Relaxed structures from a DFT study of interstitial H near the interface of amorphous Al2O3 on amorphous SiO2

They can include metastable forms and reference structures, such as a clean host or a free molecule. Learned potentials proposed many of the starting structures, and made any amorphous part.

A periodic cell (Al52HO148Si35, net moment 1 μB), relaxed in r2SCAN:
236
Lattice="11 0 0 0 11 0 0 0 24.3453" pbc="T T T"
Al 5.394 1.045 0.11
Al 2.51 2.886 0.086
H 3.527 7.23 0.143
O 0.96 2.071 0.232
Si 7.021 7.489 0.244
O 3.843 8.881 0.182
O 3.135 6.315 0.26
O 4.149 2.252 0.428
Si 8.787 5.212 0.363
Al 5.937 4.853 0.589
O 2.314 10.774 0.746
Al 10.495 2.918 0.805
Al 0.571 0.49 1.003
O 7.579 4.385 1.117
O 5.962 6.589 1.153
Al 9.813 7.776 1.189
O 8.055 8.355 1.2
O 9.766 1.387 1.288
O 1.759 8.228 1.504
O 9.455 6.069 1.599
Al 3.75 10.14 1.603
O 5.137 0.234 1.708
O 2.601 3.631 1.716
Al 2.297 6.573 1.923
O 5.375 4.167 2.086
Al 4.156 2.954 2.151
O 10.852 3.601 2.379
Al 8.565 1.258 2.586
O 10.48 8.521 2.581
O 1.113 5.619 2.739
O 0.522 10.902 2.681
O 7.514 10.859 2.747
Al 7.395 9.119 2.815
Al 10.254 5.208 2.942
Al 5.375 6.841 2.926
O 5.771 8.522 2.883
Al 1.201 9.256 2.91
O 7.11 2.296 2.991
Al 7.082 4.149 3
Al 1.5 3.76 3.109
Al 5.934 0.899 3.238
O 3.594 6.592 3.181
O 3.029 9.883 3.18
O 4.414 2.032 3.623
O 8.71 4.448 3.67
O 1.639 2.074 3.845
O 6.315 5.667 3.916
O 9.546 1.385 4.04
Al 0.294 0.982 4.07
O 8.352 8.385 4.073
O 10.175 6.274 4.318
Al 10.162 8.008 4.33
O 2.699 4.168 4.378
O 0.944 8.56 4.515
Al 3.84 10.328 4.68
O 5.539 10.856 4.652
Al 3.015 5.83 4.786
Al 3.119 2.408 4.96
Al 9.097 5.207 5.333
Al 9.347 2.33 5.522
O 10.881 3.15 5.506
O 0.225 10.934 5.539
O 2.955 0.585 5.577
O 3.534 8.846 5.619
O 4.387 5.733 5.816
Al 6.194 5.97 5.757
Al 7.859 8.233 5.795
O 7.981 6.407 6.005
Al 1.847 8.364 5.981
O 8.356 3.672 6.068
O 1.969 6.621 6.121
O 6.078 7.761 6.138
O 7.959 10.046 6.107
Al 6.494 0.053 6.207
O 9.815 8.347 6.18
Al 9.678 10.406 6.497
Al 1.604 0.18 6.631
O 6.55 1.703 6.556
O 3.487 3.013 6.655
O 10.288 5.457 6.696
O 9.411 1.199 6.844
Al 4.707 8.554 6.894
O 6.081 4.629 7.028
Al 10.97 3.908 7.053
Al 7.079 3.195 7.159
Al 4.318 4.57 7.262
O 5.584 10.03 7.255
O 1.679 9.534 7.369
Al 9.8 6.892 7.605
O 1.53 4.252 7.708
O 1.261 1.468 7.754
Al 1.828 5.965 7.829
O 10.14 10.448 8.234
Al 2.508 2.825 8.265
O 3.528 5.884 8.338
Al 10.493 1.3 8.382
O 10.116 3.104 8.408
O 0.44 6.959 8.45
O 8.762 8.111 8.528
O 3.989 8.777 8.537
O 8.704 5.681 8.733
O 7.331 3.296 8.964
O 4.228 3.604 8.963
Al 2.417 9.404 9.026
Al 5.702 9.624 8.997
Al 8.934 9.694 9.267
O 7.321 10.387 9.341
Al 8.959 4.04 9.358
Al 7.724 6.985 9.385
O 6.207 7.915 9.599
O 5.051 0.136 9.722
Al 5.797 3.641 9.84
O 1.91 2.745 9.96
O 2.419 10.876 9.987
Al 3.687 5.349 10.133
O 10.821 1.035 10.218
O 1.743 5.466 10.191
Al 0.666 6.887 10.224
O 1.873 8.225 10.308
O 5.584 5.285 10.394
Al 6.662 0.651 10.523
Al 1.572 1.253 10.832
O 8.28 1.239 10.948
O 9.758 4.159 10.908
O 9.502 9.875 10.883
O 5.897 2.414 11.126
O 7.763 6.727 11.121
O 3.982 6.885 11.11
Al 4.015 10.841 11.112
Si 9.634 0.423 11.243
Al 5.836 6.972 11.188
O 10.305 7.255 11.167
Al 1.498 3.969 11.287
Si 2.913 7.997 11.62
O 3.307 4.161 11.7
O 3.662 9.341 11.89
O 5.801 10.919 11.951
O 3.089 1.005 12.076
Si 9.037 7.077 12.123
O 0.932 2.376 12.218
O 7.575 3.991 12.264
Si 9.156 4.302 12.406
Si 6.42 2.966 12.618
O 0.885 4.959 12.621
O 5.987 7.797 12.731
O 10.161 0.642 12.759
O 1.987 7.387 12.775
O 9.245 5.772 13.052
O 8.566 8.269 13.104
Si 10.775 2.033 13.338
Si 3.691 4.037 13.293
O 9.72 3.221 13.437
O 5.296 3.87 13.356
Si 6.083 0.243 13.511
O 6.848 1.69 13.528
Si 1.632 5.996 13.566
Si 3.238 1.12 13.708
Si 7.065 8.409 13.744
O 3.101 2.701 14.029
O 3.059 5.323 14.058
O 6.873 10.001 14.133
O 4.646 0.506 14.203
O 2.124 0.219 14.444
O 0.674 6.438 14.771
O 0.172 1.789 14.881
O 7.018 7.623 15.161
Si 1.053 0.639 15.582
O 0.195 10.379 16.069
Si 10.971 6.51 16.197
O 9.784 5.416 16.4
O 10.353 7.981 16.483
Si 6.848 7.781 16.746
O 1.825 1.246 16.849
O 7.116 9.367 17.106
O 5.369 7.281 17.175
Si 10.689 9.372 17.224
O 1.118 6.24 17.292
O 8.088 1.166 17.545
O 7.759 6.678 17.507
O 1.746 3.696 17.72
Si 8.808 5.475 17.7
O 8.146 3.974 17.913
O 3.199 8.355 17.886
Si 7.918 10.536 17.928
O 9.423 9.988 17.997
Si 1.926 2.163 18.149
Si 4.203 7.126 18.246
Si 1.866 5.213 18.259
O 3.413 5.697 18.258
O 0.757 9.158 18.408
Si 8.048 2.477 18.565
O 3.381 1.947 18.836
O 9.72 6.006 18.942
Si 2.232 9.03 18.987
O 0.843 1.64 19.267
O 7.138 10.594 19.345
O 6.682 2.216 19.431
O 2.777 10.47 19.423
O 9.226 2.416 19.704
O 1.115 5.226 19.71
O 4.719 7.284 19.794
Si 3.426 0.819 20.001
Si 6.462 0.789 20.194
Si 10.652 5.72 20.229
O 2.296 8.045 20.28
O 4.909 0.54 20.451
Si 0.904 1.397 20.881
Si 3.665 7.561 21.002
Si 9.595 3.101 21.139
O 9.758 4.674 21.06
O 2.494 1.348 21.247
O 10.894 6.885 21.292
O 0.261 0.03 21.457
O 0.049 2.549 21.607
O 7.094 0.697 21.651
O 3.424 6.258 21.926
O 4.28 8.747 21.902
O 8.443 2.818 22.233
O 9.897 9.028 22.217
Si 10.969 7.834 22.571
Si 10.345 10.489 22.679
Si 7.889 1.421 22.827
O 1.483 8.358 22.85
O 9.165 0.47 23.102
O 2.495 4.128 23.245
Si 3.534 5.322 23.217
Si 4.884 9.267 23.278
O 4.999 10.836 23.315
O 5.051 4.866 23.485
O 6.271 8.456 23.575
O 7.896 6.308 23.847
O 10.467 7.303 24.014
O 6.979 1.655 24.128
O 9.841 4.174 24.148
O 0.159 10.257 24.116
Al 1.842 9.223 24.296

A periodic cell (Al52HO148Si35, charge -1), relaxed in r2SCAN:
236
Lattice="11 0 0 0 11 0 0 0 24.3453" pbc="T T T"
Al 2.49 2.861 0.048
Al 5.447 1.039 0.073
O 0.924 2.051 0.198
O 3.966 8.979 0.171
O 3.019 6.13 0.323
O 4.119 2.163 0.382
Si 6.89 7.764 0.418
Si 8.765 5.309 0.455
Al 5.988 5.002 0.617
O 2.177 10.611 0.615
Al 0.481 0.412 0.839
Al 10.466 2.943 0.77
H 6.169 8.943 1.125
O 9.676 1.429 1.219
O 7.601 4.415 1.208
Al 9.887 7.774 1.192
O 8.23 8.398 1.249
O 5.942 6.65 1.325
Al 3.702 10.248 1.507
O 1.885 8.151 1.556
O 5.117 0.279 1.698
O 2.594 3.516 1.722
O 9.517 6.099 1.685
Al 2.401 6.471 1.894
O 5.393 4.139 2.05
Al 4.188 2.923 2.084
O 10.882 3.58 2.366
Al 8.535 1.257 2.545
O 10.604 8.485 2.572
O 0.522 10.897 2.575
O 1.198 5.572 2.821
Al 7.401 9.093 2.787
Al 1.254 9.25 2.845
O 7.481 10.86 2.756
O 7.112 2.292 3.04
Al 7.1 4.138 3
Al 10.323 5.193 2.967
Al 5.406 6.802 3.047
Al 1.521 3.715 3.114
O 3.068 9.95 3.121
Al 5.936 0.899 3.23
O 3.629 6.559 3.245
O 5.928 8.389 3.422
O 4.409 2.026 3.598
O 8.751 4.427 3.695
O 1.619 2.04 3.907
Al 0.287 0.925 3.978
O 9.559 1.387 3.992
O 6.307 5.545 3.993
O 8.488 8.477 4.061
O 10.234 6.272 4.347
Al 10.235 8.011 4.306
O 2.723 4.118 4.404
O 1.007 8.61 4.5
Al 3.874 10.312 4.643
O 5.543 10.903 4.671
Al 3.019 5.789 4.777
Al 3.137 2.38 4.948
Al 9.137 5.205 5.328
Al 9.363 2.377 5.448
O 10.844 3.287 5.461
O 0.225 10.927 5.492
O 2.984 0.554 5.573
O 3.57 8.838 5.602
Al 7.854 8.235 5.718
O 4.382 5.727 5.845
Al 6.215 5.944 5.795
O 8.006 6.418 5.953
Al 1.884 8.367 5.955
O 8.352 3.676 6.08
O 1.977 6.626 6.12
O 7.953 10.041 6.114
Al 6.493 0.056 6.212
O 9.86 8.362 6.2
O 6.117 7.711 6.286
Al 9.681 10.409 6.455
Al 1.601 0.176 6.582
O 6.548 1.692 6.621
O 3.501 2.991 6.672
O 10.28 5.493 6.743
O 9.449 1.226 6.772
Al 4.722 8.552 6.89
Al 10.955 3.939 7.047
O 6.084 4.62 7.071
Al 7.095 3.191 7.175
Al 4.317 4.568 7.272
O 1.694 9.534 7.348
O 5.576 10.037 7.257
Al 9.812 6.96 7.583
O 1.261 1.464 7.717
O 1.526 4.256 7.698
Al 1.821 5.972 7.815
Al 2.498 2.824 8.242
O 10.123 10.478 8.203
Al 10.491 1.313 8.335
O 10.115 3.112 8.399
O 3.513 5.887 8.351
O 0.455 6.984 8.462
O 3.991 8.761 8.531
O 8.772 8.124 8.554
O 8.679 5.694 8.752
O 7.345 3.291 8.982
O 4.232 3.624 8.982
Al 2.418 9.391 9.008
Al 5.706 9.624 8.992
Al 8.931 9.719 9.243
O 7.319 10.407 9.327
Al 8.963 4.058 9.354
Al 7.731 7.006 9.413
O 5.048 0.129 9.72
O 6.215 7.94 9.653
Al 5.81 3.654 9.843
O 1.911 2.741 9.94
O 2.416 10.862 9.97
Al 3.695 5.345 10.134
O 10.818 1.038 10.191
O 1.738 5.465 10.21
Al 0.666 6.89 10.235
O 1.883 8.223 10.313
O 5.601 5.293 10.412
Al 6.66 0.653 10.519
Al 1.57 1.248 10.805
O 9.763 4.163 10.907
O 9.504 9.877 10.862
O 8.28 1.237 10.952
O 5.901 2.409 11.121
O 3.994 6.879 11.129
Al 4.013 10.828 11.102
Si 9.64 0.425 11.225
O 7.774 6.747 11.153
Al 5.851 6.975 11.236
O 10.32 7.258 11.206
Al 1.503 3.963 11.284
Si 2.918 7.989 11.626
O 3.313 4.147 11.694
O 3.67 9.334 11.895
O 5.808 10.904 11.946
O 3.093 1.005 12.046
O 0.935 2.366 12.198
Si 9.048 7.078 12.16
O 7.579 3.981 12.268
Si 9.162 4.293 12.405
Si 6.425 2.953 12.616
O 0.901 4.938 12.639
O 10.177 0.629 12.739
O 1.994 7.373 12.781
O 6.007 7.743 12.823
O 9.252 5.755 13.066
O 8.573 8.247 13.17
Si 10.785 2.018 13.326
Si 3.695 4.015 13.287
O 9.725 3.201 13.425
O 5.298 3.85 13.355
Si 6.076 0.229 13.508
O 6.841 1.676 13.526
Si 1.651 5.98 13.578
Si 3.222 1.097 13.681
Si 7.076 8.396 13.83
O 3.093 2.678 14.012
O 3.083 5.307 14.054
O 6.868 10.001 14.149
O 4.628 0.486 14.183
O 2.087 0.175 14.363
O 0.719 6.415 14.801
O 0.183 1.771 14.867
O 7.048 7.711 15.298
Si 1.062 0.602 15.547
O 0.168 10.387 16.084
Si 0.04 6.474 16.243
O 9.829 5.414 16.437
O 10.439 7.955 16.51
O 1.937 1.196 16.748
Si 6.88 7.778 16.9
O 1.176 6.131 17.324
O 5.439 7.146 17.286
Si 10.718 9.357 17.252
O 7.074 9.354 17.382
O 8.186 1.122 17.593
O 7.862 6.694 17.596
O 1.665 3.57 17.734
Si 8.891 5.468 17.766
O 3.152 8.057 17.815
O 8.253 3.956 17.924
Si 1.895 2.028 18.115
O 9.45 9.91 18.065
Si 7.973 10.538 18.112
Si 1.888 5.071 18.294
O 3.463 5.479 18.29
Si 4.221 6.931 18.299
O 0.821 9.156 18.393
Si 8.067 2.469 18.568
O 3.306 1.879 18.893
Si 2.304 8.89 18.898
O 9.8 5.949 19.023
O 0.781 1.335 19.101
O 3.047 10.294 19.09
O 6.571 2.278 19.189
O 7.324 10.773 19.593
O 1.156 5.097 19.744
O 9.115 2.352 19.826
O 4.676 7.188 19.844
Si 3.429 0.614 19.907
Si 6.419 0.999 20.193
Si 10.715 5.598 20.317
O 2.298 8.034 20.27
O 4.925 0.486 20.386
Si 0.817 1.165 20.737
O 2.362 0.829 21.127
O 9.763 4.564 21.118
Si 3.639 7.539 21.065
Si 9.758 2.978 21.197
O 0.325 2.577 21.327
O 10.805 0.087 21.36
O 0.051 6.704 21.402
O 6.82 1.517 21.64
O 4.209 8.815 21.881
O 3.398 6.281 22.019
O 9.897 8.829 22.089
O 9.013 2.455 22.528
Si 0.022 7.772 22.591
Si 10.008 10.347 22.582
O 1.489 8.414 22.829
O 8.518 10.925 22.804
Si 7.843 1.386 22.864
O 2.579 4.029 23.157
Si 5.002 9.222 23.218
Si 3.512 5.332 23.34
O 6.278 8.227 23.313
O 5.268 10.786 23.268
O 5.063 4.894 23.547
O 10.563 7.266 24.048
O 10.762 10.361 24.008
O 7.799 6.393 24.063
O 7.037 1.696 24.224
O 9.823 4.281 24.209
Al 2.159 8.906 24.303

A periodic cell (Al52HO148Si35, charge +1), relaxed in r2SCAN:
236
Lattice="11 0 0 0 11 0 0 0 24.3453" pbc="T T T"
Al 2.383 8.422 0.072
Al 5.326 1 0.174
Al 2.489 2.934 0.175
O 2.87 6.353 0.223
Si 7.114 7.435 0.266
O 1.034 1.97 0.377
Si 8.883 5.17 0.437
O 4.192 8.716 0.364
O 4.064 2.179 0.537
Al 5.978 4.839 0.616
O 2.393 10.301 0.616
Al 0.892 0.228 0.771
Al 10.503 2.826 0.866
O 9.405 1.56 1.165
O 7.632 4.363 1.151
O 6.052 6.565 1.194
Al 9.825 7.782 1.272
O 8.07 8.334 1.266
O 9.535 6.055 1.665
O 1.859 8.012 1.719
Al 3.839 9.989 1.662
O 5.124 0.19 1.762
O 2.621 3.729 1.791
Al 2.37 6.324 1.964
O 5.418 4.133 2.105
Al 4.152 2.975 2.219
O 10.902 3.553 2.417
O 0.612 10.875 2.511
Al 8.497 1.289 2.581
O 10.502 8.552 2.631
O 7.484 10.858 2.796
Al 5.418 6.8 2.942
O 5.762 8.498 2.943
Al 7.384 9.118 2.857
Al 1.245 9.199 2.909
Al 7.117 4.13 3.029
Al 10.304 5.16 3.018
O 1.167 5.549 2.971
O 7.072 2.292 3.112
Al 1.497 3.698 3.23
O 3.674 6.45 3.206
O 3.049 9.879 3.218
Al 5.916 0.881 3.288
O 4.41 2.004 3.656
O 8.747 4.397 3.707
Al 0.318 0.883 3.936
O 1.653 2.006 3.908
O 6.362 5.641 3.945
O 9.6 1.38 3.971
O 8.358 8.396 4.106
O 10.148 6.285 4.346
Al 10.179 8.012 4.363
O 2.759 4.082 4.452
O 0.967 8.553 4.542
Al 3.856 10.291 4.723
O 5.541 10.841 4.699
Al 3.024 5.768 4.81
Al 3.151 2.35 5.017
Al 9.41 2.394 5.419
O 10.873 3.348 5.415
Al 9.121 5.208 5.373
O 0.243 10.907 5.466
O 2.987 0.547 5.626
O 3.55 8.808 5.65
O 4.405 5.716 5.84
Al 6.217 5.957 5.786
Al 7.874 8.235 5.826
O 7.995 6.408 6.038
Al 1.86 8.335 6
O 8.373 3.663 6.078
O 1.987 6.594 6.148
O 7.966 10.06 6.126
Al 6.495 0.049 6.248
O 6.092 7.748 6.177
O 9.826 8.367 6.201
Al 9.687 10.445 6.459
Al 1.585 0.163 6.608
O 6.548 1.69 6.621
O 9.498 1.255 6.748
O 3.529 2.975 6.708
O 10.293 5.497 6.749
Al 4.718 8.531 6.929
Al 10.985 3.947 7.038
O 6.103 4.614 7.051
Al 7.113 3.184 7.179
Al 4.34 4.564 7.29
O 5.59 10.01 7.28
O 1.675 9.527 7.375
Al 9.811 6.929 7.637
O 1.264 1.472 7.722
O 1.553 4.25 7.7
Al 1.843 5.962 7.873
O 10.117 10.501 8.204
Al 2.517 2.82 8.268
Al 10.505 1.332 8.351
O 10.132 3.129 8.391
O 3.552 5.902 8.353
O 0.462 6.993 8.473
O 8.754 8.139 8.538
O 3.987 8.772 8.56
O 8.718 5.714 8.784
O 7.365 3.31 8.983
O 4.251 3.64 9
Al 2.416 9.405 9.037
Al 5.705 9.636 9.022
Al 8.93 9.732 9.247
O 7.32 10.421 9.337
Al 8.988 4.063 9.367
Al 7.74 7.017 9.434
O 6.218 7.944 9.648
O 5.052 0.15 9.733
Al 5.833 3.674 9.852
O 1.922 2.748 9.957
O 2.42 10.88 9.992
Al 3.72 5.359 10.145
O 10.827 1.055 10.201
O 1.754 5.477 10.179
Al 0.676 6.904 10.251
O 1.888 8.235 10.336
O 5.62 5.315 10.418
Al 6.668 0.676 10.527
Al 1.574 1.26 10.83
O 9.795 4.168 10.918
O 9.51 9.89 10.862
O 8.289 1.256 10.953
O 5.913 2.435 11.132
O 3.999 6.89 11.149
Al 4.02 10.85 11.12
Si 9.645 0.438 11.229
O 7.778 6.771 11.17
Al 5.855 6.996 11.244
O 10.322 7.276 11.205
Al 1.51 3.981 11.283
Si 2.929 8.009 11.645
O 3.317 4.175 11.703
O 3.686 9.351 11.905
O 5.819 10.937 11.959
O 3.102 1.018 12.077
O 0.946 2.385 12.22
Si 9.059 7.097 12.169
O 7.6 4.011 12.262
Si 9.184 4.312 12.413
Si 6.439 2.993 12.619
O 0.902 4.978 12.617
O 10.179 0.644 12.746
O 2 7.407 12.807
O 6.014 7.801 12.81
O 9.268 5.776 13.076
O 8.593 8.272 13.178
Si 10.787 2.03 13.336
Si 3.705 4.051 13.294
O 9.738 3.224 13.446
O 5.312 3.896 13.358
Si 6.104 0.274 13.513
O 6.864 1.723 13.537
Si 1.645 6.005 13.577
Si 3.257 1.133 13.705
Si 7.09 8.449 13.805
O 3.119 2.713 14.033
O 3.07 5.33 14.07
O 4.666 0.529 14.211
O 6.908 10.051 14.153
O 2.147 0.223 14.44
O 0.68 6.421 14.793
O 0.17 1.766 14.884
O 7.034 7.759 15.28
Si 1.096 0.654 15.585
Si 10.98 6.547 16.212
O 0.283 10.4 16.159
O 9.78 5.472 16.475
O 10.335 8.019 16.454
O 1.9 1.317 16.809
Si 6.819 7.864 16.857
Si 10.689 9.376 17.247
O 1.117 6.297 17.326
O 5.357 7.304 17.256
O 7.026 9.448 17.344
O 8.062 1.238 17.608
O 7.759 6.773 17.604
O 1.759 3.754 17.688
Si 8.836 5.602 17.784
O 3.144 8.317 17.923
O 8.166 4.066 17.993
O 9.425 10.053 17.989
Si 1.916 2.224 18.114
Si 7.936 10.602 18.054
Si 1.842 5.25 18.29
O 3.403 5.695 18.334
Si 4.182 7.133 18.318
O 0.665 9.035 18.477
Si 8.067 2.566 18.562
H 5.621 2.596 18.794
O 3.36 1.992 18.873
O 9.733 6.13 19.025
Si 2.163 8.987 19.009
O 0.784 1.717 19.185
O 6.438 2.313 19.245
O 2.639 10.496 19.261
O 7.31 10.812 19.563
O 1.064 5.201 19.722
O 8.939 2.4 19.904
O 4.692 7.315 19.861
Si 3.307 0.761 19.95
O 4.824 0.394 20.276
Si 6.33 0.861 20.266
Si 10.641 5.739 20.316
O 2.296 8.111 20.362
Si 0.787 1.421 20.8
O 9.626 4.699 21.034
Si 3.64 7.546 21.091
O 2.367 1.219 21.199
O 10.899 0.175 21.271
Si 9.565 3.138 21.264
O 0.094 2.682 21.521
O 10.985 6.774 21.468
O 6.674 1.426 21.675
O 3.372 6.211 21.94
O 4.284 8.675 22.05
O 9.968 8.98 22.09
O 8.628 2.781 22.513
Si 10.101 10.512 22.543
Si 0.027 7.875 22.644
O 8.626 0.158 22.743
Si 7.74 1.488 22.908
O 1.542 8.355 22.931
O 2.488 4.077 23.26
Si 3.422 5.379 23.33
Si 5.048 9.168 23.361
O 5.148 10.745 23.36
O 6.457 8.373 23.506
O 4.956 4.922 23.614
O 8.002 6.256 23.897
O 10.857 10.558 23.942
O 10.486 7.428 24.093
O 6.861 1.725 24.222
O 9.998 4.199 24.233

A periodic cell (Al52HO148Si35, charge -1), relaxed in r2SCAN:
236
Lattice="11 0 0 0 11 0 0 0 24.3453" pbc="T T T"
Al 5.449 1.001 0.138
O 7.14 1.389 0.112
O 0.925 2.014 0.107
Si 8.767 5.283 0.317
O 3.073 6.074 0.325
Si 6.995 7.522 0.255
O 3.86 8.994 0.257
O 4.201 2.213 0.388
Al 10.331 2.816 0.373
Al 5.896 4.89 0.556
O 2.255 10.789 0.752
Al 0.503 0.465 0.917
O 7.565 4.396 1.041
O 9.747 1.305 1.222
O 5.974 6.601 1.182
Al 9.787 7.813 1.167
O 8.021 8.392 1.22
O 1.75 8.211 1.524
O 9.389 6.12 1.592
Al 3.69 10.2 1.613
O 2.564 3.461 1.663
O 5.101 0.235 1.753
Al 2.312 6.521 1.796
O 5.362 4.15 2.049
Al 4.149 2.92 2.088
O 10.774 3.572 2.136
Al 8.514 1.255 2.484
O 10.448 8.509 2.583
O 0.472 10.859 2.62
O 1.105 5.573 2.672
Al 10.242 5.16 2.832
Al 7.37 9.114 2.824
O 7.477 10.855 2.794
Al 7.062 4.146 2.927
Al 5.325 6.831 2.901
Al 1.165 9.229 2.881
O 7.072 2.297 2.978
Al 1.408 3.7 2.958
O 5.764 8.497 2.978
Al 5.91 0.9 3.248
O 3.555 6.585 3.168
O 2.99 9.903 3.191
O 4.369 2.037 3.608
O 8.682 4.426 3.618
O 1.537 2.05 3.83
O 6.271 5.644 3.888
Al 0.218 0.931 3.978
O 9.492 1.387 3.974
O 8.342 8.378 4.073
O 2.605 4.136 4.303
O 10.174 6.223 4.26
Al 10.14 7.958 4.3
O 0.908 8.558 4.508
Al 2.954 5.788 4.705
Al 3.804 10.341 4.673
O 5.497 10.876 4.676
Al 3.031 2.418 4.897
Al 9.081 5.187 5.268
Al 9.303 2.343 5.447
O 10.799 3.22 5.465
O 0.161 10.922 5.494
O 2.901 0.589 5.564
O 3.511 8.855 5.619
Al 6.149 5.945 5.711
O 4.326 5.7 5.762
Al 7.825 8.204 5.772
O 7.939 6.379 5.941
Al 1.827 8.359 5.95
O 8.29 3.662 6.016
O 1.936 6.616 6.092
O 7.915 10.027 6.1
Al 6.457 0.045 6.214
O 6.043 7.725 6.172
O 9.775 8.314 6.178
Al 9.628 10.413 6.46
Al 1.536 0.181 6.584
O 6.501 1.687 6.596
O 3.413 3.02 6.622
O 10.225 5.474 6.688
O 9.375 1.213 6.785
Al 4.678 8.552 6.886
Al 10.901 3.925 7.026
O 6.027 4.62 7.001
Al 7.04 3.197 7.136
Al 4.263 4.567 7.219
O 1.638 9.535 7.343
O 5.559 10.015 7.264
Al 9.753 6.911 7.585
O 1.203 1.467 7.719
O 1.46 4.256 7.695
Al 1.778 5.966 7.789
Al 2.446 2.832 8.23
O 10.08 10.465 8.202
Al 10.438 1.311 8.343
O 3.476 5.887 8.309
O 10.053 3.11 8.381
O 0.401 6.963 8.438
O 8.71 8.12 8.528
O 3.947 8.767 8.523
O 8.642 5.696 8.731
O 7.287 3.305 8.945
O 4.188 3.616 8.937
Al 2.377 9.405 9.004
Al 5.66 9.621 9.005
Al 8.908 4.053 9.341
Al 8.889 9.708 9.25
O 7.277 10.4 9.338
Al 7.681 7.001 9.407
O 6.166 7.935 9.647
O 5.003 0.133 9.719
Al 5.754 3.65 9.819
O 1.873 2.745 9.935
O 2.373 10.875 9.967
Al 3.654 5.357 10.112
O 10.773 1.046 10.19
O 1.71 5.471 10.185
Al 0.628 6.887 10.216
O 1.843 8.222 10.288
O 5.555 5.294 10.384
Al 6.617 0.657 10.524
Al 1.525 1.258 10.813
O 9.711 4.168 10.887
O 9.471 9.883 10.863
O 8.238 1.238 10.953
O 5.854 2.417 11.106
O 7.729 6.743 11.141
O 3.958 6.878 11.121
Al 3.969 10.841 11.111
Si 9.601 0.431 11.233
O 10.268 7.256 11.165
Al 1.467 3.975 11.279
Al 5.814 6.971 11.251
Si 2.877 7.99 11.607
O 3.272 4.158 11.682
O 3.644 9.326 11.866
O 5.754 10.921 11.946
O 3.019 0.979 12.079
Si 9.011 7.082 12.143
O 0.893 2.39 12.191
O 7.532 3.991 12.244
Si 9.115 4.298 12.39
Si 6.374 2.97 12.604
O 0.848 4.965 12.616
O 10.153 0.643 12.742
O 1.941 7.388 12.754
O 5.992 7.726 12.847
O 9.21 5.761 13.047
O 8.55 8.266 13.136
Si 10.753 2.038 13.334
O 5.253 3.881 13.335
Si 3.647 4.038 13.282
O 9.673 3.204 13.407
Si 6.035 0.241 13.51
O 6.79 1.694 13.514
Si 1.584 6.006 13.572
Si 3.176 1.107 13.716
Si 7.071 8.404 13.841
O 3.063 2.696 14.007
O 3.017 5.326 14.041
O 6.839 10.012 14.129
O 4.591 0.492 14.19
O 2.064 0.221 14.468
O 0.638 6.478 14.77
O 0.168 1.83 14.873
O 7.121 7.754 15.322
Si 1.01 0.673 15.627
O 0.073 10.476 16.125
Si 0.052 6.554 16.264
O 9.865 5.473 16.501
O 10.473 8.035 16.585
O 1.834 1.237 16.875
Si 6.968 7.854 16.933
O 1.282 6.235 17.242
O 5.497 7.304 17.306
Si 10.73 9.444 17.334
O 7.177 9.433 17.387
O 1.853 3.678 17.643
O 7.895 6.733 17.652
O 8.229 1.206 17.768
Si 8.979 5.551 17.875
O 3.274 8.322 17.92
Si 1.94 2.165 18.186
O 8.408 4.025 18.16
Si 2.001 5.181 18.217
O 3.549 5.66 18.226
O 9.489 9.969 18.212
Si 8.006 10.608 18.218
Si 4.286 7.11 18.323
O 0.916 9.334 18.402
Si 8.181 2.525 18.809
O 3.374 1.947 18.908
O 9.974 6.181 19.002
Si 2.356 9.062 19.021
O 0.82 1.691 19.273
O 6.687 2.363 19.465
O 3.027 10.438 19.481
O 1.275 5.151 19.663
O 7.241 10.768 19.654
O 4.715 7.264 19.888
Si 3.456 0.853 20.109
O 9.188 2.264 20.057
Si 10.843 5.636 20.277
O 2.301 8.061 20.298
Si 6.512 1.039 20.4
O 4.951 0.762 20.636
Si 0.805 1.535 20.919
O 9.78 4.668 20.928
Si 3.632 7.54 21.086
O 2.395 1.274 21.283
O 10.984 0.249 21.49
Si 9.479 3.166 21.474
O 0.247 6.59 21.493
O 0.155 2.811 21.605
H 8.087 3.566 21.843
O 7.122 1.267 21.865
O 10.224 8.872 21.928
O 3.386 6.238 21.973
O 4.248 8.76 21.951
Si 0.172 7.731 22.582
Si 10.274 10.322 22.6
O 1.651 8.287 22.91
O 9.348 2.148 23.087
O 2.587 3.995 23.13
O 8.76 10.665 23.072
Si 8.073 1.134 23.152
Si 3.493 5.308 23.295
Si 4.859 9.279 23.318
O 5.086 10.842 23.296
O 5.064 4.879 23.448
O 6.242 8.472 23.598
O 7.881 6.389 23.831
O 9.881 4.386 24.032
O 10.494 7.396 24.02
O 0.129 10.209 24.033
Al 2.502 2.801 24.336
Al 1.931 9.173 24.331
